Relaxed point defects in Sc2Si2O7 (Fd-3m)

Each is one defect in a periodic cell, named by the atoms that it adds and removes. Nearby atoms may have rearranged, and its site needn't be the most stable one. Unless it was free, the lattice is the bulk crystal's, which may come from another functional.

B in place of one Si atom (BO56Sc16Si15, charge -1), loosely relaxed in r2SCAN:
88
Lattice="0 9.2863 0 -9.2863 0 0 0 0 9.2863" pbc="T T T"
Si -2.331 2.321 0.006
Sc -4.651 4.637 0.003
Si -6.964 6.954 0.007
Sc -0.012 9.274 0.029
O -1.153 3.489 0.689
O -5.796 8.132 0.691
O -3.47 5.814 1.149
O -8.125 1.159 1.164
O -5.326 1.159 1.161
O -1.629 1.166 1.172
O -3.475 2.999 1.177
O -8.126 3.958 1.161
O -6.286 5.809 1.176
O -0.662 5.799 1.163
O -8.119 7.656 1.172
O -3.486 8.624 1.164
O -5.813 3.472 1.616
O -1.162 8.123 1.628
Sc -2.191 4.662 2.211
Sc -4.618 7.096 2.213
Si -2.313 0.016 2.338
Si -4.658 2.308 2.304
Si -6.977 4.627 2.303
Si -9.27 6.972 2.338
Sc 0 2.277 2.368
Sc -7.011 9.281 2.369
O -3.483 1.191 3.023
O -8.095 5.802 3.023
O -3.999 3.559 3.43
O -5.729 5.286 3.43
O -1.149 0.675 3.479
O -5.805 1.643 3.485
O -7.643 3.48 3.484
O -1.172 3.483 3.482
O -1.164 6.274 3.471
O -8.611 8.136 3.479
O -5.802 8.113 3.483
O -3.01 8.122 3.471
B -4.493 4.793 3.839
O -3.504 5.784 3.87
O -8.133 1.152 3.958
Si -2.329 6.956 4.646
Sc -4.668 0.01 4.67
Si -6.964 2.321 4.674
Sc -2.354 2.425 4.74
Sc -9.276 4.621 4.667
Sc -6.857 6.929 4.741
Si -0.016 9.269 4.655
O -1.174 8.111 5.328
O -5.877 3.408 5.427
O -6.308 1.107 5.779
O -3.49 1.14 5.804
O -0.705 1.15 5.819
O -8.178 2.977 5.779
O -8.145 5.796 5.804
O -1.665 5.779 5.777
O -3.507 7.62 5.777
O -8.136 8.58 5.819
O -3.391 3.827 5.86
O -5.459 5.893 5.861
O -1.111 3.498 6.313
O -5.787 8.174 6.313
Sc -4.65 2.466 6.811
Sc -6.823 4.631 6.812
Si -6.966 0.004 6.976
Sc -2.338 0.029 6.991
Si -9.281 2.319 6.976
Si -2.332 4.615 6.96
Sc -9.255 6.951 6.99
Si -4.67 6.952 6.96
O -3.492 5.793 7.627
O -8.133 1.151 7.65
O -5.83 0.687 8.146
O -1.167 1.634 8.133
O -8.597 3.455 8.145
O -5.797 3.487 8.134
O -1.162 5.34 8.125
O -7.651 8.119 8.133
O -3.944 8.123 8.125
O -1.155 8.13 8.12
O -2.996 3.511 8.189
O -5.774 6.289 8.19
O -3.464 1.149 8.613
O -8.136 5.821 8.613
Sc -6.971 2.309 9.248
Sc -2.337 6.945 9.223
Si -4.649 0.028 9.265
Si -9.256 4.636 9.265

B in place of one Si atom (BO56Sc16Si15, charge +1), loosely relaxed in r2SCAN:
88
Lattice="0 9.2863 0 -9.2863 0 0 0 0 9.2863" pbc="T T T"
Sc -4.622 4.606 0.015
Si -6.94 6.942 0.023
O -1.218 3.5 0.64
O -5.772 8.079 0.677
O -3.574 2.959 1.039
O -1.645 1.189 1.13
O -3.463 5.817 1.099
O -8.152 1.135 1.181
O -5.362 1.095 1.177
O -8.223 3.921 1.172
O -0.658 5.826 1.183
O -8.076 7.639 1.191
O -3.459 8.625 1.167
O -6.222 5.74 1.258
O -5.904 3.396 1.587
O -1.129 8.153 1.648
Si -4.679 2.304 2.236
Sc -0.14 2.32 2.209
Si -7.045 4.541 2.218
Si -2.288 0.068 2.306
Si -9.226 7 2.327
Sc -4.453 7.084 2.331
Sc -6.975 9.259 2.342
Sc -2.269 4.857 2.423
O -3.454 1.286 2.983
O -7.932 5.804 3.058
O -4.038 3.669 3.212
O -1.126 0.748 3.456
O -5.751 1.689 3.531
O -7.567 3.536 3.54
O -1.163 3.52 3.466
O -0.984 6.319 3.527
O -5.78 8.075 3.498
O -8.561 8.158 3.496
O -2.96 8.307 3.514
O -5.076 4.525 3.71
O -3.308 6.029 3.713
O -8.091 1.173 3.964
Si -9.277 0.049 4.634
Sc -4.611 0.067 4.582
Sc -9.182 4.631 4.594
Si -2.293 7.029 4.62
Si -6.964 2.316 4.682
Sc -2.235 2.332 4.693
Sc -7.035 7.132 4.772
B -4.891 4.493 5.195
O -1.153 8.164 5.323
O -5.855 3.445 5.59
O -3.59 4.014 5.702
O -5.385 5.76 5.733
O -6.289 1.123 5.815
O -3.483 1.196 5.797
O -0.697 1.192 5.778
O -8.177 3.004 5.798
O -8.136 5.816 5.838
O -1.67 5.835 5.787
O -3.51 7.658 5.778
O -8.146 8.621 5.821
O -1.227 3.495 6.25
O -5.845 8.082 6.306
Si -2.384 4.66 6.9
Si -4.663 6.94 6.939
Sc -0.097 6.934 6.924
Sc -4.698 2.267 7.011
Si -0.037 2.332 6.961
Si -6.983 9.274 6.991
Sc -2.384 9.272 6.973
Sc -7.057 4.63 7.079
O -3.522 5.788 7.601
O -8.146 1.162 7.653
O -3.049 3.47 8.045
O -5.823 0.667 8.138
O -1.189 1.64 8.099
O -8.65 3.496 8.113
O -1.194 5.354 8.111
O -5.825 6.238 8.128
O -3.967 8.103 8.116
O -1.174 8.14 8.108
O -5.837 3.46 8.184
O -7.662 8.12 8.153
O -3.497 1.122 8.577
O -8.127 5.781 8.659
Si -2.362 2.336 9.234
Sc -2.315 6.947 9.24
Sc -9.259 9.262 9.25
Sc -6.976 2.252 9.28
Si -0.056 4.65 9.28
Si -4.65 9.249 9.281

B in place of one Si atom (BO56Sc16Si15, charge +3), loosely relaxed in r2SCAN:
88
Lattice="0 9.2863 0 -9.2863 0 0 0 0 9.2863" pbc="T T T"
Si -6.968 6.986 0.012
Sc -4.649 4.612 0.073
O -1.206 3.519 0.668
O -5.789 8.121 0.671
O -8.145 1.149 1.143
O -5.377 1.157 1.085
O -8.189 3.901 1.101
O -3.483 8.635 1.124
O -1.653 1.185 1.154
O -3.519 3.009 1.178
O -3.463 5.826 1.175
O -0.643 5.795 1.185
O -8.106 7.642 1.182
O -6.243 5.782 1.278
O -1.149 8.148 1.626
O -5.82 3.498 1.67
Si -4.714 2.229 2.24
Si -7.114 4.55 2.175
Sc -4.548 7.158 2.206
Si -2.324 0.015 2.303
Sc -0.105 2.252 2.275
Sc -2.177 4.734 2.257
Si -9.278 6.988 2.32
Sc -6.997 9.247 2.291
O -3.532 1.145 2.964
O -8.011 5.783 3.045
O -5.877 1.56 3.409
O -3.008 8.116 3.439
O -1.207 0.703 3.48
O -4.073 3.336 3.528
O -7.61 3.501 3.471
O -1.169 3.495 3.472
O -1.151 6.281 3.472
O -8.618 8.121 3.5
O -5.812 8.056 3.474
O -8.2 1.158 3.91
O -3.531 5.817 4.032
O -5.107 4.095 4.18
Sc -4.667 0.03 4.616
Si -0.047 0.021 4.629
Si -7.046 2.229 4.575
Sc -9.21 4.611 4.636
Si -2.314 7.002 4.641
Sc -2.236 2.326 4.707
Sc -7.081 7.161 4.74
B -4.237 5.093 5.051
O -5.745 3.323 5.21
O -1.18 8.163 5.312
O -6.322 1.144 5.757
O -3.503 1.209 5.781
O -0.7 1.193 5.788
O -8.105 3.012 5.772
O -3.472 4.131 5.808
O -8.113 5.827 5.828
O -5.257 5.812 5.76
O -1.619 5.862 5.819
O -3.494 7.697 5.795
O -8.165 8.635 5.805
O -1.173 3.506 6.268
O -5.851 8.111 6.283
Sc -2.35 0.014 6.935
Sc -0.072 6.981 6.927
Si -6.985 0.013 6.964
Sc -4.584 2.316 7.049
Si -0.01 2.344 6.954
Si -2.305 4.698 6.982
Si -4.648 7.001 6.976
Sc -7.03 4.733 7.113
O -8.133 1.185 7.635
O -3.47 5.86 7.668
O -5.807 0.702 8.081
O -1.166 1.663 8.12
O -8.619 3.521 8.083
O -5.813 3.492 8.117
O -3.021 3.503 8.11
O -1.156 5.366 8.132
O -5.816 6.279 8.139
O -7.665 8.147 8.141
O -1.193 8.148 8.097
O -3.977 8.159 8.11
O -3.499 1.19 8.586
O -8.104 5.795 8.645
Si -4.658 0.019 9.24
Sc -7.012 2.255 9.187
Sc -2.364 6.981 9.219
Si -2.334 2.344 9.274
Si -0.027 4.65 9.262
Sc -0.025 9.278 9.263

B in place of one Si atom (BO56Sc16Si15, atomic moments summing to 0.9 μB), loosely relaxed in r2SCAN:
88
Lattice="0 9.2863 0 -9.2863 0 0 0 0 9.2863" pbc="T T T"
Si -2.32 2.322 0.011
Sc -4.649 4.638 0.027
Si -6.963 6.965 0.012
Sc -0.014 9.274 0.025
O -1.146 3.488 0.685
O -5.796 8.139 0.686
O -8.127 1.158 1.164
O -5.33 1.161 1.159
O -1.629 1.166 1.17
O -3.469 3.004 1.181
O -8.124 3.954 1.159
O -6.281 5.816 1.182
O -3.464 5.821 1.153
O -0.655 5.8 1.155
O -8.119 7.656 1.17
O -3.486 8.631 1.156
O -5.811 3.474 1.617
O -1.161 8.124 1.628
Sc -2.177 4.666 2.199
Sc -4.616 7.11 2.2
Si -2.313 0.014 2.333
Si -4.657 2.31 2.299
Si -6.976 4.628 2.299
Si -9.271 6.971 2.333
Sc -0.013 2.282 2.353
Sc -7.006 9.269 2.353
O -3.486 1.192 3.023
O -8.094 5.799 3.023
O -4.014 3.553 3.441
O -5.734 5.271 3.442
O -1.157 0.673 3.481
O -5.803 1.654 3.488
O -7.631 3.482 3.488
O -1.174 3.482 3.478
O -1.163 6.275 3.468
O -8.613 8.128 3.481
O -5.803 8.111 3.478
O -3.011 8.123 3.468
B -4.479 4.807 3.79
O -8.145 1.139 3.935
O -3.502 5.785 3.859
Si -7.001 2.283 4.622
Si -2.333 6.953 4.64
Sc -2.35 2.394 4.717
Sc -0.007 4.646 4.652
Sc -6.888 6.931 4.718
Sc -4.643 9.281 4.654
Si -0.02 9.265 4.65
O -1.177 8.108 5.33
O -5.908 3.378 5.538
O -6.308 1.135 5.775
O -3.491 1.129 5.808
O -0.693 1.154 5.812
O -8.148 2.977 5.776
O -8.156 5.794 5.808
O -1.676 5.77 5.767
O -3.514 7.61 5.768
O -8.131 8.591 5.812
O -3.411 3.789 5.872
O -5.495 5.875 5.873
O -1.109 3.495 6.297
O -5.79 8.176 6.297
Sc -4.563 2.424 6.943
Sc -6.862 4.722 6.943
Si -6.97 0.006 6.979
Sc -2.323 0.017 6.976
Si -9.278 2.315 6.979
Si -2.332 4.618 6.957
Sc -9.265 6.965 6.977
Si -4.666 6.952 6.957
O -8.13 1.155 7.65
O -3.496 5.789 7.616
O -5.82 0.691 8.133
O -1.165 1.635 8.13
O -8.593 3.464 8.134
O -1.159 5.343 8.116
O -7.649 8.12 8.13
O -3.942 8.125 8.117
O -1.155 8.13 8.12
O -5.791 3.494 8.152
O -2.987 3.514 8.195
O -5.77 6.298 8.196
O -3.471 1.164 8.607
O -8.121 5.813 8.607
Sc -2.335 6.947 9.219
Si -4.648 0.028 9.262
Sc -6.969 2.313 9.255
Si -9.257 4.636 9.262

B in place of one Si atom (BO56Sc16Si15, charge +2, atomic moments summing to 0.9 μB), loosely relaxed in r2SCAN:
88
Lattice="0 9.2863 0 -9.2863 0 0 0 0 9.2863" pbc="T T T"
Si -6.958 6.951 0.006
Sc -9.284 9.225 0.01
Sc -4.657 4.583 0.095
O -1.225 3.518 0.661
O -5.771 8.084 0.663
O -5.38 1.111 1.146
O -1.657 1.188 1.149
O -3.553 2.978 1.11
O -8.213 3.898 1.138
O -3.473 8.634 1.132
O -8.154 1.14 1.16
O -3.463 5.824 1.169
O -0.646 5.804 1.182
O -8.092 7.641 1.184
O -6.237 5.759 1.283
O -5.861 3.449 1.638
O -1.128 8.158 1.629
Si -4.701 2.247 2.241
Sc -0.131 2.266 2.249
Si -7.101 4.536 2.199
Sc -4.531 7.165 2.212
Sc -6.992 0.01 2.347
Si -2.311 0.027 2.303
Sc -2.182 4.782 2.3
Si -9.257 6.988 2.321
O -3.501 1.186 2.979
O -8.001 5.794 3.043
O -4.027 3.488 3.368
O -2.987 8.149 3.446
O -1.178 0.714 3.473
O -5.811 1.635 3.486
O -7.585 3.531 3.521
O -1.163 3.506 3.471
O -1.124 6.299 3.472
O -8.597 8.133 3.499
O -5.799 8.071 3.48
O -8.156 1.163 3.928
O -5.026 4.273 3.931
O -3.459 5.871 4.021
Sc -4.652 0.033 4.632
Si -0.029 0.027 4.637
Si -7.007 2.279 4.651
Sc -2.248 2.326 4.689
Sc -9.207 4.597 4.651
Si -2.291 7.024 4.653
Sc -7.072 7.152 4.741
B -4.264 5.07 4.952
O -1.163 8.16 5.311
O -5.945 3.348 5.553
O -3.49 4.118 5.743
O -5.25 5.83 5.702
O -6.324 1.077 5.766
O -3.505 1.221 5.787
O -0.724 1.178 5.791
O -8.217 2.975 5.762
O -8.101 5.814 5.823
O -1.608 5.858 5.819
O -3.485 7.716 5.799
O -8.164 8.615 5.817
O -1.208 3.494 6.272
O -5.849 8.092 6.298
Sc -2.359 0.045 6.976
Si -0.041 2.328 6.965
Sc -4.668 2.358 6.966
Sc -6.935 4.671 6.993
Si -2.329 4.681 6.951
Sc -0.047 6.939 6.954
Si -4.645 6.988 6.957
Si -6.991 9.277 6.98
O -8.149 1.165 7.637
O -3.47 5.851 7.633
O -5.832 0.689 8.109
O -1.193 1.653 8.112
O -8.629 3.487 8.102
O -3.045 3.5 8.079
O -1.169 5.351 8.127
O -5.809 6.25 8.116
O -7.665 8.124 8.147
O -3.978 8.14 8.115
O -1.186 8.137 8.1
O -5.826 3.48 8.182
O -3.508 1.162 8.583
O -8.111 5.783 8.649
Si -4.664 0.009 9.248
Sc -7.04 2.259 9.2
Sc -2.377 6.948 9.185
Si -2.362 2.337 9.251
Si -0.026 4.645 9.259

Al in place of one Si atom (AlO112Sc32Si31, charge -1), relaxed in r2SCAN:
176
Lattice="-9.2863 0 9.2863 0 9.2863 9.2863 -9.2863 9.2863 0" pbc="T T T"
Sc 0 0 0.001
Si -2.322 2.32 0.006
Si -6.966 6.964 0.005
O -1.632 1.163 1.163
O -3.48 3.005 1.171
O -6.281 5.807 1.171
O -8.124 7.655 1.163
Si -2.322 0.005 2.321
Si -4.644 2.322 2.323
Si -6.964 4.642 2.323
Sc -2.322 4.643 2.321
Si -9.281 6.964 2.321
Sc -4.643 6.965 2.322
O -3.48 1.171 3.006
O -8.116 5.807 3.006
O -3.959 3.484 3.484
O -1.163 3.483 3.482
O -5.802 5.327 3.484
O -8.595 8.131 3.481
O -5.804 8.123 3.482
O -10.442 9.978 3.481
O -3.484 5.802 3.959
O -8.125 10.448 3.958
Si -6.964 2.322 4.642
Sc -2.322 2.322 4.643
Sc -9.289 4.645 4.645
Si -4.643 4.643 4.643
Sc -6.965 6.965 4.643
Si -2.323 6.964 4.644
Sc -13.927 9.284 4.645
Si -9.286 9.286 4.643
Si -6.967 11.605 4.659
O -5.802 3.484 5.327
O -10.448 8.125 5.329
O -6.281 1.171 5.807
O -8.115 3.005 5.807
O -3.484 3.959 5.802
O -10.926 5.8 5.8
O -8.123 5.804 5.804
O -5.327 5.802 5.802
O -1.638 5.803 5.803
O -12.773 7.646 5.8
O -3.483 7.649 5.803
O -8.131 8.594 5.806
O -12.769 10.449 5.804
O -9.978 10.442 5.806
O -6.289 10.416 5.796
O -8.157 12.283 5.797
O -5.807 8.115 6.281
O -10.457 12.766 6.281
Si -6.966 0.005 6.964
Si -9.281 2.32 6.964
Sc -4.643 2.321 6.965
Sc -6.965 4.643 6.965
Si -2.323 4.644 6.964
Sc -9.295 6.959 6.959
Si -4.642 6.964 6.964
Sc -11.614 9.278 6.959
Si -6.964 9.281 6.966
Si -9.292 11.608 6.966
O -12.773 5.799 7.647
O -3.484 5.803 7.649
O -8.128 10.444 7.649
O -8.124 1.163 7.655
O -8.595 3.481 8.131
O -5.804 3.482 8.123
O -10.448 5.328 8.125
O -5.807 6.281 8.116
O -13.244 8.125 8.125
O -10.449 8.124 8.124
O -7.655 8.124 8.124
O -3.959 8.124 8.125
O -1.16 8.127 8.127
O -15.092 9.978 8.131
O -5.808 9.969 8.128
O -10.449 10.918 8.124
O -12.292 12.766 8.116
O -8.604 12.764 8.128
O -5.802 12.771 8.135
O -10.448 14.614 8.125
O -8.131 5.806 8.595
O -12.767 10.442 8.595
O -3.478 10.445 8.604
O -8.128 15.095 8.604
Sc -13.929 4.646 9.284
Si -9.286 4.643 9.286
Sc -11.614 6.959 9.278
Si -6.964 6.966 9.281
Si -13.93 9.286 9.286
Sc -9.287 9.286 9.286
Si -4.643 9.286 9.287
Sc -16.245 11.614 9.295
Si -11.607 11.608 9.281
Sc -6.968 11.605 9.278
Sc -13.931 13.928 9.289
Si -9.286 13.93 9.286
Sc -11.605 16.254 9.295
O -10.442 3.481 9.978
O -15.092 8.131 9.978
O -5.809 8.127 9.969
O -10.445 12.764 9.969
O -8.125 3.958 10.448
O -12.769 5.804 10.45
O -9.978 5.806 10.442
O -6.289 5.796 10.416
O -8.128 7.648 10.444
O -12.767 8.594 10.442
O -3.478 8.603 10.445
O -17.41 10.448 10.449
O -14.615 10.448 10.448
O -10.924 10.444 10.444
O -8.127 10.446 10.446
O -5.328 10.448 10.448
O -12.777 12.283 10.416
O -8.125 13.245 10.448
O -12.771 15.088 10.438
O -9.969 15.095 10.445
O -10.449 8.124 10.918
O -15.086 12.773 10.926
O -5.803 12.77 10.924
O -10.444 17.415 10.925
Si -6.967 4.659 11.606
Si -9.292 6.966 11.609
Sc -16.245 9.295 11.614
Si -11.607 9.281 11.609
Sc -6.968 9.277 11.606
Sc -18.564 11.614 11.614
Si -13.913 11.605 11.606
Sc -9.295 11.605 11.605
Sc -11.641 13.93 11.641
Sc -13.93 16.218 11.64
O -8.157 5.796 12.284
O -12.777 10.415 12.284
O -13.186 12.726 12.726
O -15.133 14.673 12.726
O -10.457 6.281 12.766
O -12.292 8.115 12.766
O -8.604 8.128 12.764
O -5.802 8.135 12.771
O -10.445 9.969 12.764
O -15.086 10.926 12.773
O -5.803 10.924 12.77
O -16.933 12.773 12.773
O -10.438 12.771 12.771
O -7.649 12.769 12.77
O -10.416 15.576 12.777
O -12.284 17.443 12.777
O -8.125 10.448 13.245
O -12.726 15.133 13.186
Sc -9.284 4.642 13.927
Sc -13.931 9.289 13.928
Si -9.286 9.286 13.93
Sc -11.641 11.641 13.93
Al -13.93 13.929 13.93
Sc -16.218 16.219 13.931
Si -11.606 16.253 13.913
O -10.448 8.124 14.614
O -15.133 12.726 14.673
O -8.128 8.603 15.095
O -12.771 10.438 15.088
O -9.969 10.445 15.095
O -12.726 13.186 15.133
O -17.421 15.087 15.088
O -14.673 15.133 15.133
O -10.416 12.776 15.575
O -15.083 17.443 15.576
Sc -13.929 11.64 16.22
Sc -16.218 13.928 16.217
Sc -11.605 9.295 16.253
Si -11.606 13.913 16.254
Sc -18.564 16.253 16.255
Si -13.946 16.253 16.254
O -10.444 10.924 17.415
O -12.284 12.776 17.444
O -15.083 15.575 17.444
O -16.935 17.414 17.415

Al in place of one Si atom (AlO112Sc32Si31, charge +1), loosely relaxed in r2SCAN:
176
Lattice="-9.2863 0 9.2863 0 9.2863 9.2863 -9.2863 9.2863 0" pbc="T T T"
O -3.499 2.999 1.146
O -6.287 5.787 1.146
O -1.636 1.168 1.157
O -8.118 7.65 1.157
Si -2.305 0.019 2.317
Sc -0.012 2.303 2.317
Sc -2.327 4.63 2.303
Si -9.267 6.982 2.317
Sc -4.656 6.959 2.303
Sc -6.983 9.274 2.316
O -3.482 1.168 2.994
O -8.118 5.805 2.994
O -3.954 3.49 3.464
O -1.157 3.488 3.474
O -5.796 5.332 3.464
O -8.591 8.132 3.477
O -5.799 8.13 3.474
O -10.441 9.982 3.478
O -3.465 5.821 3.935
O -8.128 10.444 3.96
Sc -2.32 2.332 4.639
Si -4.639 4.647 4.62
Si -11.599 6.973 4.643
Sc -6.954 6.966 4.639
Si -9.284 9.288 4.643
Si -6.967 11.606 4.649
O -5.801 3.485 5.299
O -10.447 8.125 5.323
O -6.28 1.175 5.804
O -8.111 3.006 5.805
O -3.484 3.96 5.784
O -10.912 5.793 5.795
O -8.13 5.807 5.785
O -5.326 5.802 5.784
O -1.641 5.805 5.801
O -3.481 7.645 5.801
O -12.78 7.66 5.795
O -8.133 8.594 5.807
O -12.765 10.443 5.785
O -9.979 10.44 5.807
O -6.284 10.419 5.784
O -8.154 12.289 5.784
O -5.806 8.116 6.273
O -10.456 12.767 6.273
Sc -4.64 2.325 6.934
Sc -6.961 4.647 6.933
Si -2.33 4.635 6.946
Si -4.651 6.956 6.946
Si -9.264 2.327 6.984
Sc -9.282 6.966 6.959
Sc -2.373 9.249 6.998
Si -16.245 9.308 6.984
Sc -11.607 9.29 6.959
Si -6.968 9.276 6.961
Si -9.297 11.604 6.961
Sc -9.323 16.2 6.998
O -8.127 1.16 7.645
O -12.813 5.76 7.576
O -3.49 5.797 7.636
O -8.124 10.448 7.643
O -8.598 3.481 8.129
O -5.809 3.478 8.075
O -10.473 5.338 8.13
O -5.81 6.271 8.11
O -13.235 8.1 8.13
O -10.441 8.132 8.124
O -7.649 8.123 8.131
O -3.96 8.114 8.121
O -1.169 8.117 8.127
O -15.091 9.975 8.129
O -5.806 9.963 8.118
O -10.449 10.924 8.131
O -12.302 12.763 8.11
O -8.609 12.767 8.118
O -5.813 12.76 8.127
O -10.458 14.613 8.121
O -8.141 5.803 8.589
O -12.77 10.431 8.589
O -3.479 10.428 8.604
O -8.144 15.093 8.604
Sc -6.998 2.288 9.205
Sc -2.339 6.947 9.248
Sc -4.653 4.633 9.252
Si -9.316 4.651 9.273
Si -6.965 6.946 9.281
Sc -11.586 6.987 9.315
Si -13.922 9.257 9.273
Sc -9.279 9.294 9.286
Si -4.652 9.285 9.276
Si -11.627 11.608 9.281
Sc -6.971 11.602 9.285
Si -9.288 13.921 9.276
Sc -9.299 18.56 9.291
O -10.482 3.497 9.956
O -15.076 8.09 9.956
O -5.789 8.102 9.969
O -10.471 12.784 9.969
O -8.215 3.952 10.44
O -12.765 5.807 10.427
O -6.292 5.753 10.415
O -3.477 8.599 10.444
O -17.417 10.442 10.434
O -14.621 10.358 10.44
O -5.334 10.43 10.445
O -12.82 12.281 10.415
O -8.143 13.238 10.445
O -12.772 15.087 10.414
O -9.973 15.096 10.444
O -9.954 5.816 10.458
O -8.106 7.645 10.456
O -12.757 8.619 10.458
O -8.128 10.444 10.465
O -10.927 10.466 10.456
O -15.229 12.63 10.734
O -10.429 8.143 10.931
O -5.819 12.753 10.918
O -10.437 17.421 10.915
Si -7.014 4.546 11.485
Si -14.026 11.559 11.485
Si -9.252 6.967 11.612
Si -11.606 9.321 11.612
Sc -6.939 9.27 11.593
Sc -9.302 11.633 11.594
Si -4.648 11.608 11.598
Si -6.964 13.925 11.598
Sc -11.522 14.048 11.582
Sc -13.811 16.337 11.582
O -7.966 5.802 12.325
O -12.77 10.607 12.325
O -13.683 13.092 12.471
O -14.767 14.177 12.471
O -15.106 10.933 12.744
O -16.926 12.753 12.744
O -10.396 6.281 12.774
O -5.796 8.049 12.774
O -8.589 8.125 12.781
O -12.291 8.176 12.773
O -10.447 9.984 12.781
O -5.805 10.907 12.762
O -10.523 12.777 12.774
O -7.666 12.767 12.762
O -10.417 15.583 12.76
O -12.276 17.442 12.759
O -8.128 10.445 13.242
O -12.714 15.144 13.22
Si -11.596 6.977 13.924
Sc -13.935 9.314 13.912
Si -9.285 9.287 13.924
Sc -4.635 9.291 13.909
Si -6.966 11.606 13.923
Sc -18.545 13.924 13.912
Sc -9.281 13.938 13.909
Sc -7.049 7.142 14.069
Sc -11.431 11.524 14.068
Al -13.876 13.983 14.107
O -10.44 8.132 14.612
O -15.121 12.738 14.688
O -8.123 8.625 15.096
O -12.759 10.421 15.099
O -9.947 10.45 15.096
O -12.663 13.122 15.056
O -17.438 15.1 15.098
O -14.737 15.196 15.056
O -10.393 12.77 15.584
O -15.089 17.466 15.584
Sc -13.948 11.603 16.223
Sc -16.255 13.911 16.222
Si -11.598 13.909 16.243
Si -13.95 16.261 16.243
O -10.445 10.919 17.409
O -12.297 12.761 17.405
O -15.097 15.562 17.405
O -16.94 17.414 17.409
Sc -13.927 13.932 18.545
Si -11.616 11.609 18.56
Si -16.249 16.243 18.56

Sb in place of one Si atom (O56SbSc16Si15, charge +1), loosely relaxed in r2SCAN:
88
Lattice="0 9.2863 0 -9.2863 0 0 0 0 9.2863" pbc="T T T"
Si -4.644 -0.001 -0.001
Sc -6.966 2.321 0.008
Si -2.317 2.317 -0.001
O -1.155 3.483 0.687
O -5.803 8.132 0.688
O -3.49 2.985 1.13
O -6.303 5.797 1.13
O -8.126 1.161 1.16
O -5.34 1.154 1.153
O -1.632 1.16 1.16
O -8.133 3.946 1.152
O -3.481 5.806 1.154
O -0.689 5.803 1.154
O -8.127 7.655 1.159
O -3.484 8.599 1.154
O -1.161 8.126 1.631
O -5.794 3.492 1.651
Sc -2.251 4.642 2.247
Sc -4.646 7.036 2.247
Sc -6.968 0.006 2.318
Si -2.318 0 2.317
Sc -9.28 2.32 2.319
Si -4.637 2.286 2.284
Si -7.001 4.649 2.285
Si 0 6.969 2.317
O -3.49 1.132 2.983
O -8.155 5.797 2.982
O -3.858 3.408 3.406
O -5.878 5.429 3.405
O -1.155 0.689 3.483
O -5.793 1.653 3.492
O -7.635 3.493 3.491
O -1.155 3.481 3.479
O -1.131 6.302 3.49
O -8.598 8.132 3.483
O -5.807 8.132 3.48
O -2.985 8.156 3.49
O -8.133 1.154 3.945
O -3.407 5.879 3.857
Sc -4.642 0.001 4.642
Si 0 0 4.642
Sc -2.249 2.248 4.642
Si -7.001 2.286 4.648
Sb -4.643 4.643 4.643
Sc -0.001 4.646 4.641
Sc -7.038 7.039 4.646
Si -2.285 7.001 4.636
O -1.154 8.133 5.341
O -5.881 3.409 5.428
O -6.302 1.132 5.796
O -3.48 1.154 5.805
O -0.688 1.155 5.802
O -8.156 2.984 5.796
O -8.133 5.805 5.805
O -1.653 5.793 5.793
O -3.493 7.634 5.793
O -8.131 8.599 5.802
O -3.408 3.857 5.878
O -5.429 5.88 5.877
O -1.132 3.49 6.302
O -5.796 8.156 6.301
Si -6.969 0 6.969
Sc -4.641 2.247 7.038
Si -0.001 2.317 6.969
Sc -7.039 4.639 7.034
Si -2.286 4.637 7
Si -4.649 7.001 7.001
Sc -0.005 6.964 6.967
Sc -2.32 9.28 6.963
O -3.494 5.793 7.632
O -8.126 1.161 7.653
O -5.803 0.689 8.131
O -1.161 1.631 8.125
O -8.598 3.484 8.13
O -5.806 3.48 8.131
O -1.155 5.342 8.132
O -7.656 8.127 8.125
O -3.945 8.132 8.132
O -1.161 8.125 8.125
O -2.985 3.49 8.154
O -5.797 6.301 8.154
O -3.484 1.155 8.598
O -8.132 5.803 8.597
Sc -9.285 0.002 9.285
Sc -4.643 4.647 9.283
Si -0.001 4.643 9.285
Si -6.969 6.969 9.284
Sc -2.32 6.968 9.284
